Relaxed point defects in CdMgPtO4 (P4122)

Each is one defect in a periodic cell, named by the atoms that it adds and removes. Nearby atoms may have rearranged, and its site needn't be the most stable one. Unless it was free, the lattice is the bulk crystal's, which may come from another functional.

Pt in place of one O atom (Cd16Mg16O63Pt17, charge -1, atomic moments summing to 0.8 μB), loosely relaxed in r2SCAN:
112
Lattice="-12.432 0 0 0 -12.432 0 -6.216 -6.216 8.8124" pbc="T T T"
Pt -9.361 -10.943 0.02
Mg -6.247 -10.942 0.033
Mg -0.013 -10.928 0.007
Pt -9.368 -4.677 0.012
Mg -0.026 -4.748 0.005
O -1.592 -12.237 0.149
O -1.681 -6.073 0.131
O -7.856 -5.979 0.123
O -7.84 -12.257 0.151
O -7.84 -9.61 0.2
O -1.613 -9.515 0.164
O -7.835 -3.319 0.185
O -1.556 -3.338 0.188
Cd -3.794 -7.73 0.495
Cd -10.845 -7.797 1.118
Cd -4.689 -1.55 1.13
Cd -10.91 -1.545 1.124
O -9.228 -11.001 2.014
O -12.641 -10.869 2.047
O -2.892 -10.864 2.02
O -9.154 -4.609 2.035
O -6.456 -4.559 2.042
O -2.918 -4.641 1.992
O -6.468 -10.909 2.087
Pt -5.829 -7.721 2.064
O -12.667 -4.645 2.061
Mg -13.944 -12.436 2.208
Mg -7.786 -12.434 2.221
Pt -13.95 -9.328 2.213
Pt -7.73 -9.333 2.219
Mg -13.942 -6.211 2.245
Mg -7.794 -6.126 2.204
Pt -13.982 -3.12 2.203
Pt -7.785 -3.079 2.203
O -6.455 -14.013 2.332
O -12.621 -7.811 2.34
O -12.657 -14.041 2.361
O -9.154 -13.992 2.422
O -2.894 -14.008 2.376
O -9.072 -7.76 2.393
O -2.845 -7.782 2.447
Cd -10.92 -10.885 3.311
Cd -4.7 -10.787 3.278
Cd -4.721 -4.83 3.26
Cd -10.927 -4.66 3.312
O -14.017 -15.333 4.221
O -7.802 -15.301 4.234
O -13.995 -9.103 4.233
O -7.819 -12.65 4.299
O -14.038 -12.635 4.269
O -7.756 -9.059 4.261
O -14.014 -6.41 4.294
O -7.799 -6.408 4.272
Pt -9.344 -13.957 4.43
Pt -3.111 -13.972 4.398
Mg -12.457 -13.944 4.411
Mg -6.188 -13.935 4.365
Mg -12.432 -7.715 4.4
Pt -9.312 -7.736 4.405
O -4.603 -12.612 4.511
Pt -15.531 -7.736 4.475
O -10.838 -6.415 4.537
O -4.62 -15.368 4.556
O -10.881 -15.312 4.575
O -10.867 -12.642 4.555
O -10.857 -9.089 4.573
Mg -6.215 -7.698 4.583
O -4.629 -9.1 4.675
O -4.586 -6.401 4.695
Cd -14.027 -10.882 5.502
Cd -7.755 -10.861 5.477
Cd -14.012 -4.655 5.524
Cd -7.763 -4.646 5.509
O -15.722 -14.026 6.424
O -5.949 -14.027 6.404
O -9.555 -7.779 6.426
O -12.246 -14.048 6.467
O -9.563 -14.011 6.469
O -15.777 -7.816 6.515
O -12.241 -7.801 6.457
Pt -10.923 -15.568 6.593
Pt -4.657 -15.559 6.589
Mg -10.972 -12.398 6.558
Mg -4.683 -12.435 6.589
Pt -10.913 -9.305 6.588
O -6.024 -7.811 6.575
Mg -10.943 -6.22 6.602
O -12.246 -17.072 6.749
O -12.262 -10.801 6.727
Pt -17.139 -9.335 6.677
Mg -17.139 -6.223 6.689
O -15.763 -17.089 6.801
O -9.554 -17.101 6.776
O -6.019 -17.043 6.755
O -15.781 -10.861 6.811
O -6.033 -10.869 6.767
O -9.547 -10.825 6.75
Cd -7.65 -13.996 7.593
Cd -13.97 -7.771 7.719
Cd -7.816 -7.775 7.746
Cd -13.937 -14.017 7.811
O -17.089 -15.767 8.621
O -10.863 -15.812 8.597
O -10.85 -12.142 8.576
O -10.866 -9.508 8.608
O -17.105 -18.464 8.693
O -10.844 -18.468 8.669
O -17.076 -12.255 8.677
O -17.14 -9.561 8.694
Pt -9.333 -17.145 8.805
Mg -12.465 -10.925 8.81
Pt -9.339 -10.861 8.773

Pt in place of one Mg atom (Cd16Mg15O64Pt17, charge +2), loosely relaxed in r2SCAN:
112
Lattice="-12.432 0 0 0 -12.432 0 -6.216 -6.216 8.8124" pbc="T T T"
O -7.827 -12.232 0.13
O -1.552 -12.198 0.13
O -7.822 -6.014 0.134
O -7.796 -9.56 0.173
O -1.542 -9.554 0.165
O -1.597 -6.012 0.15
O -7.795 -3.33 0.187
O -1.578 -3.319 0.184
Cd -4.67 -7.759 1.101
Cd -10.878 -7.694 1.144
Cd -10.897 -1.609 1.145
Cd -4.686 -1.573 1.104
O -9.103 -10.864 2.014
O -2.887 -10.859 2.02
O -12.626 -10.846 2.028
O -9.109 -4.646 2.02
O -2.885 -4.64 2.019
O -6.42 -10.84 2.055
O -12.635 -4.604 2.061
O -6.428 -4.615 2.064
Mg -7.718 -12.435 2.21
Pt -13.973 -9.311 2.217
Pt -7.743 -9.329 2.2
Mg -13.932 -6.201 2.212
Mg -7.718 -6.217 2.197
Pt -13.971 -3.103 2.203
Pt -7.755 -3.11 2.203
O -12.657 -14.007 2.344
O -6.429 -14.031 2.34
Mg -13.974 -12.452 2.251
O -12.638 -7.817 2.348
O -6.419 -7.822 2.332
O -9.111 -13.999 2.382
O -2.902 -14.001 2.382
O -9.098 -7.796 2.385
O -2.878 -7.803 2.386
Cd -10.818 -10.888 3.349
Cd -4.679 -10.88 3.31
Cd -10.885 -4.664 3.306
Cd -4.665 -4.665 3.276
O -14.014 -15.318 4.222
O -7.789 -15.317 4.227
O -14.006 -9.11 4.214
O -7.782 -9.108 4.215
O -14.038 -12.629 4.282
O -7.827 -12.636 4.268
O -14.026 -6.421 4.267
O -7.8 -6.431 4.266
Pt -9.333 -13.968 4.406
Pt -3.114 -13.963 4.404
Mg -12.444 -13.945 4.417
Mg -6.223 -13.926 4.396
Pt -9.317 -7.752 4.404
Pt -15.535 -7.746 4.407
Mg -12.426 -7.71 4.414
Mg -6.206 -7.729 4.392
O -10.851 -12.647 4.543
O -4.623 -12.637 4.543
O -10.823 -6.42 4.541
O -4.613 -6.414 4.528
O -10.868 -15.324 4.594
O -4.644 -15.327 4.595
O -10.861 -9.101 4.582
O -4.636 -9.103 4.588
Cd -13.985 -10.879 5.534
Cd -7.765 -10.88 5.505
Cd -13.971 -4.663 5.499
Cd -7.832 -4.672 5.46
O -15.772 -14.02 6.425
O -9.552 -14.012 6.425
O -15.748 -7.786 6.428
O -9.54 -7.783 6.427
O -12.23 -14.038 6.477
O -6.011 -14.033 6.462
O -12.221 -7.815 6.47
O -5.993 -7.791 6.466
Pt -10.907 -15.546 6.609
Pt -4.677 -15.528 6.591
Mg -10.932 -12.434 6.612
Mg -4.719 -12.417 6.598
Pt -10.894 -9.326 6.608
Pt -4.679 -9.318 6.607
Mg -10.932 -6.219 6.6
Mg -4.676 -6.236 6.557
O -12.222 -10.831 6.746
O -6.015 -10.82 6.749
O -15.763 -17.075 6.79
O -12.23 -17.056 6.754
O -9.547 -17.08 6.796
O -6.025 -17.062 6.781
O -15.766 -10.856 6.79
O -9.541 -10.863 6.79
Cd -13.979 -13.976 7.709
Cd -7.772 -13.912 7.666
Cd -13.964 -7.79 7.705
Cd -7.754 -7.826 7.663
O -17.108 -15.77 8.644
O -10.853 -15.775 8.636
O -17.072 -9.534 8.626
O -10.856 -9.546 8.623
O -17.098 -18.413 8.68
O -10.823 -18.447 8.68
O -17.054 -12.227 8.66
O -10.829 -12.23 8.676
Mg -12.433 -17.153 8.811
Pt -15.519 -17.115 8.811
Pt -9.347 -17.115 8.811
Pt -6.217 -17.115 8.81
Pt -15.542 -10.899 8.81
Mg -12.433 -10.93 8.811
Pt -9.324 -10.899 8.811
Mg -6.218 -10.919 8.811

Pt in place of one Mg atom (Cd16Mg15O64Pt17, charge +1, atomic moments summing to 0.9 μB), loosely relaxed in r2SCAN:
112
Lattice="-12.432 0 0 0 -12.432 0 -6.216 -6.216 8.8124" pbc="T T T"
Pt -3.172 -10.863 0.005
Pt -9.326 -4.699 0.012
Mg -6.217 -4.714 0.001
Mg -0.003 -4.708 0.003
O -7.752 -12.247 0.138
O -1.625 -12.165 0.124
O -7.812 -6.021 0.145
O -1.601 -5.992 0.143
O -7.764 -9.536 0.186
O -1.741 -9.426 0.206
O -7.794 -3.341 0.196
O -1.58 -3.305 0.175
Cd -10.887 -7.764 1.123
Cd -4.679 -7.749 1.096
Cd -10.88 -1.602 1.136
Cd -4.691 -1.559 1.096
O -9.079 -10.879 2.006
O -12.673 -10.813 2.02
O -2.932 -10.84 2.029
O -9.106 -4.655 2.032
O -2.89 -4.625 2.015
O -6.41 -10.836 2.065
O -12.641 -4.595 2.063
O -6.42 -4.628 2.071
Mg -13.989 -12.425 2.226
Mg -7.697 -12.444 2.212
Pt -7.736 -9.328 2.207
Pt -1.587 -9.291 2.215
Mg -13.942 -6.196 2.203
Mg -7.718 -6.223 2.209
Pt -13.973 -3.089 2.194
Pt -7.75 -3.121 2.214
O -12.661 -13.99 2.322
O -12.657 -7.81 2.331
O -9.093 -14.008 2.386
O -6.416 -14.048 2.359
O -2.907 -13.991 2.379
O -9.101 -7.799 2.383
O -6.417 -7.817 2.352
O -2.909 -7.768 2.398
Cd -10.849 -10.875 3.284
Cd -4.689 -10.887 3.34
Cd -10.889 -4.663 3.305
Cd -4.661 -4.679 3.293
O -14.004 -15.303 4.21
O -7.793 -15.326 4.24
O -13.998 -9.106 4.231
O -7.787 -9.106 4.227
O -14.044 -12.617 4.267
O -7.81 -12.64 4.275
O -14.029 -6.422 4.259
O -7.806 -6.425 4.28
Pt -9.328 -13.96 4.402
Pt -3.112 -13.96 4.403
Mg -12.44 -13.921 4.394
Mg -6.219 -13.945 4.415
Pt -15.535 -7.753 4.416
Mg -12.433 -7.717 4.402
Pt -9.322 -7.75 4.403
Mg -6.209 -7.726 4.412
O -10.84 -12.624 4.519
O -10.832 -6.421 4.537
O -4.613 -6.422 4.548
O -10.869 -15.309 4.577
O -4.634 -15.333 4.595
O -4.629 -12.647 4.561
O -10.861 -9.107 4.571
O -4.639 -9.107 4.603
Cd -13.994 -10.873 5.53
Cd -7.764 -10.881 5.508
Cd -13.956 -4.657 5.47
Cd -7.809 -4.672 5.505
O -15.758 -14.025 6.426
O -9.564 -13.989 6.416
O -15.733 -7.821 6.431
O -9.545 -7.782 6.424
O -6.001 -14.062 6.48
O -12.24 -14.013 6.45
O -12.228 -7.815 6.459
O -5.992 -7.81 6.483
Pt -4.652 -15.558 6.596
Pt -10.919 -15.524 6.597
Mg -10.934 -12.419 6.597
Mg -4.719 -12.441 6.618
Pt -10.9 -9.322 6.599
Pt -4.677 -9.337 6.62
Mg -17.078 -6.262 6.59
Mg -10.94 -6.215 6.599
O -12.231 -17.043 6.739
O -12.229 -10.828 6.744
O -15.719 -17.088 6.773
O -9.564 -17.056 6.797
O -5.981 -17.103 6.753
O -15.766 -10.878 6.803
O -9.544 -10.855 6.786
O -6.015 -10.84 6.756
Cd -13.97 -13.978 7.712
Cd -7.78 -13.914 7.669
Cd -13.964 -7.794 7.717
Cd -7.76 -7.777 7.682
O -17.045 -15.826 8.638
O -10.907 -15.745 8.622
O -17.076 -9.562 8.639
O -10.867 -9.537 8.617
O -16.882 -6.11 8.633
O -10.843 -18.458 8.66
O -17.053 -12.248 8.68
O -10.831 -12.22 8.667
Pt -15.461 -17.147 8.795
Mg -12.424 -17.145 8.809
Pt -6.218 -17.139 8.797
Pt -9.328 -10.885 8.805

Pt in place of one Cd atom (Cd15Mg16O64Pt17, charge +2), loosely relaxed in r2SCAN:
112
Lattice="-12.432 0 0 0 -12.432 0 -6.216 -6.216 8.8124" pbc="T T T"
Pt -3.096 -10.872 0.023
Pt -9.377 -10.913 0.064
O -7.812 -6.032 0.12
O -1.615 -5.995 0.135
O -7.845 -12.233 0.155
O -1.567 -12.185 0.195
O -7.834 -9.564 0.213
O -1.551 -9.514 0.214
O -7.774 -3.345 0.175
O -1.58 -3.306 0.16
Cd -4.689 -7.768 1.096
Cd -10.906 -7.74 1.099
Cd -10.871 -1.579 1.101
Cd -4.66 -1.56 1.071
O -9.101 -4.662 2.011
O -2.902 -4.606 1.987
O -9.138 -10.925 2.123
O -6.435 -10.842 2.074
O -2.849 -10.828 2.053
O -6.412 -4.653 2.05
O -12.642 -4.599 2.052
Mg -13.985 -12.46 2.219
Mg -7.668 -12.476 2.196
O -12.532 -10.641 2.179
Pt -7.791 -9.352 2.23
Pt -13.95 -9.262 2.239
Mg -13.967 -6.17 2.199
Mg -7.736 -6.235 2.18
Pt -13.969 -3.094 2.186
Pt -7.732 -3.143 2.191
O -6.388 -14.081 2.339
O -12.63 -14.004 2.342
O -6.459 -7.867 2.329
O -9.064 -14.019 2.364
O -2.904 -14.004 2.387
O -9.121 -7.809 2.373
O -2.909 -7.789 2.38
O -12.659 -7.744 2.351
Cd -4.665 -10.884 3.308
Cd -10.886 -4.667 3.292
Cd -4.66 -4.662 3.302
Pt -10.969 -10.949 3.357
O -14.009 -15.338 4.211
O -7.786 -15.346 4.223
O -14.013 -9.061 4.243
O -7.817 -9.122 4.229
O -7.752 -12.66 4.253
O -14.002 -12.633 4.261
O -7.864 -6.462 4.272
O -14.085 -6.382 4.261
Pt -15.527 -13.968 4.411
Mg -12.464 -13.996 4.386
Pt -9.261 -13.963 4.367
Mg -6.173 -13.963 4.402
O -10.657 -12.564 4.423
Pt -9.357 -7.784 4.374
Mg -12.481 -7.655 4.408
Mg -6.235 -7.74 4.419
Pt -3.141 -7.733 4.411
O -4.601 -12.64 4.548
O -10.941 -9.129 4.463
O -10.845 -6.429 4.532
O -10.83 -15.292 4.556
O -4.61 -15.333 4.61
O -4.659 -9.102 4.591
O -4.653 -6.415 4.551
Cd -14.009 -10.871 5.501
Cd -7.739 -10.907 5.506
Cd -13.992 -4.658 5.532
Cd -7.766 -4.694 5.51
O -15.74 -14.011 6.436
O -12.188 -14.008 6.411
O -9.515 -13.991 6.391
O -15.776 -7.774 6.428
O -12.233 -7.842 6.449
O -9.566 -7.834 6.389
O -5.996 -14.046 6.465
Pt -10.916 -9.376 6.538
O -6.032 -7.814 6.481
Pt -17.098 -15.54 6.628
Pt -10.874 -15.534 6.586
Mg -4.701 -12.434 6.607
Pt -4.691 -9.32 6.613
Mg -10.926 -6.225 6.609
Mg -4.728 -6.221 6.624
O -12.214 -17.038 6.742
O -6.006 -17.047 6.742
Mg -10.901 -12.453 6.654
O -12.222 -10.888 6.701
O -9.55 -10.891 6.748
O -6.006 -10.838 6.749
O -9.534 -17.077 6.81
O -15.765 -10.849 6.786
O -15.743 -17.08 6.873
Cd -13.944 -14.008 7.699
Cd -7.746 -13.964 7.709
Cd -13.988 -7.771 7.709
Cd -7.794 -7.722 7.714
O -10.864 -9.527 8.536
O -10.86 -15.753 8.61
O -17.066 -9.55 8.629
O -17.1 -18.437 8.716
O -10.818 -18.428 8.678
O -17.103 -15.76 8.659
O -17.054 -12.223 8.664
O -10.83 -12.223 8.676
Mg -12.442 -17.143 8.811
Mg -6.227 -17.113 8.77
Pt -15.536 -10.909 8.801
Mg -12.437 -10.944 8.791
Pt -9.324 -10.883 8.783
Mg -6.218 -10.917 8.806

Pt in place of one Cd atom (Cd15Mg16O64Pt17, charge +1, atomic moments summing to 2.8 μB), loosely relaxed in r2SCAN:
112
Lattice="-12.432 0 0 0 -12.432 0 -6.216 -6.216 8.8124" pbc="T T T"
Pt -9.358 -10.89 0.009
Pt -3.104 -10.895 0.005
Mg -12.427 -4.708 0
Mg -6.219 -4.713 0.006
Pt -3.103 -4.684 0.001
O -7.842 -12.22 0.147
O -7.813 -6.015 0.136
O -1.599 -6.014 0.142
O -1.583 -12.215 0.157
O -7.82 -9.539 0.187
O -1.559 -9.543 0.195
O -7.783 -3.325 0.183
O -1.571 -3.326 0.179
Cd -10.882 -7.754 1.091
Cd -4.665 -7.777 1.104
Cd -10.886 -1.551 1.089
Cd -4.668 -1.553 1.094
O -2.868 -10.859 2.03
O -9.109 -4.642 2.02
O -2.886 -4.64 2.018
O -12.571 -10.807 2.085
O -9.171 -10.833 2.056
O -6.444 -10.834 2.064
O -12.632 -4.617 2.066
O -6.426 -4.618 2.071
Mg -13.959 -12.459 2.203
Mg -7.708 -12.444 2.195
Pt -13.944 -9.319 2.221
Pt -7.773 -9.32 2.206
Mg -13.932 -6.21 2.204
Mg -7.727 -6.215 2.197
Pt -13.963 -3.11 2.2
Pt -7.755 -3.108 2.2
O -12.633 -14.024 2.344
O -6.417 -14.038 2.339
O -12.627 -7.808 2.35
O -6.429 -7.835 2.334
O -9.103 -13.992 2.369
O -2.896 -14.014 2.382
O -9.111 -7.787 2.382
O -2.876 -7.815 2.378
Pt -10.939 -10.942 3.3
Cd -4.673 -10.88 3.293
Cd -10.881 -4.673 3.311
Cd -4.663 -4.663 3.302
O -14.015 -15.328 4.222
O -7.816 -15.308 4.225
O -13.994 -9.103 4.234
O -7.788 -9.11 4.221
O -14.024 -12.634 4.259
O -7.809 -12.627 4.252
O -14.037 -6.418 4.265
O -7.835 -6.43 4.27
Mg -12.46 -13.959 4.401
Pt -3.111 -13.963 4.403
Pt -9.319 -13.945 4.383
Mg -6.21 -13.933 4.4
Pt -9.322 -7.772 4.396
Pt -3.108 -7.755 4.404
Mg -12.443 -7.712 4.407
Mg -6.215 -7.727 4.407
O -10.805 -12.569 4.521
O -4.617 -12.631 4.538
O -10.837 -9.17 4.548
O -10.835 -6.443 4.54
O -4.618 -6.426 4.533
O -10.86 -15.3 4.573
O -4.64 -15.318 4.585
O -4.642 -9.108 4.585
Cd -13.983 -10.887 5.513
Cd -7.754 -10.882 5.511
Cd -13.984 -4.669 5.509
Cd -7.776 -4.665 5.499
O -15.758 -14.003 6.425
O -12.214 -14.015 6.446
O -9.542 -13.991 6.409
O -15.757 -7.783 6.421
O -9.54 -7.821 6.415
O -6.015 -14.031 6.462
O -12.221 -7.841 6.457
O -6.016 -7.813 6.468
Pt -10.893 -15.536 6.597
Pt -4.684 -15.535 6.602
Mg -4.708 -12.427 6.604
Pt -10.893 -9.358 6.595
Pt -4.681 -9.321 6.608
Mg -10.923 -6.228 6.608
Mg -4.713 -6.219 6.598
O -12.222 -17.048 6.741
O -6.011 -17.049 6.719
Mg -10.923 -12.438 6.656
O -12.224 -10.859 6.749
O -6.008 -10.831 6.749
O -15.755 -17.071 6.81
O -9.543 -17.075 6.795
O -15.756 -10.854 6.789
O -9.537 -10.883 6.789
Cd -13.976 -13.981 7.702
Cd -7.766 -13.982 7.709
Cd -13.978 -7.761 7.709
Cd -7.766 -7.761 7.714
O -17.1 -15.753 8.627
O -10.859 -15.76 8.62
O -17.07 -9.541 8.627
O -10.856 -9.539 8.607
O -17.075 -18.439 8.667
O -10.833 -18.439 8.675
O -17.047 -12.223 8.667
O -10.833 -12.228 8.696
Mg -12.444 -17.139 8.807
Mg -6.222 -17.139 8.76
Pt -15.537 -10.897 8.809
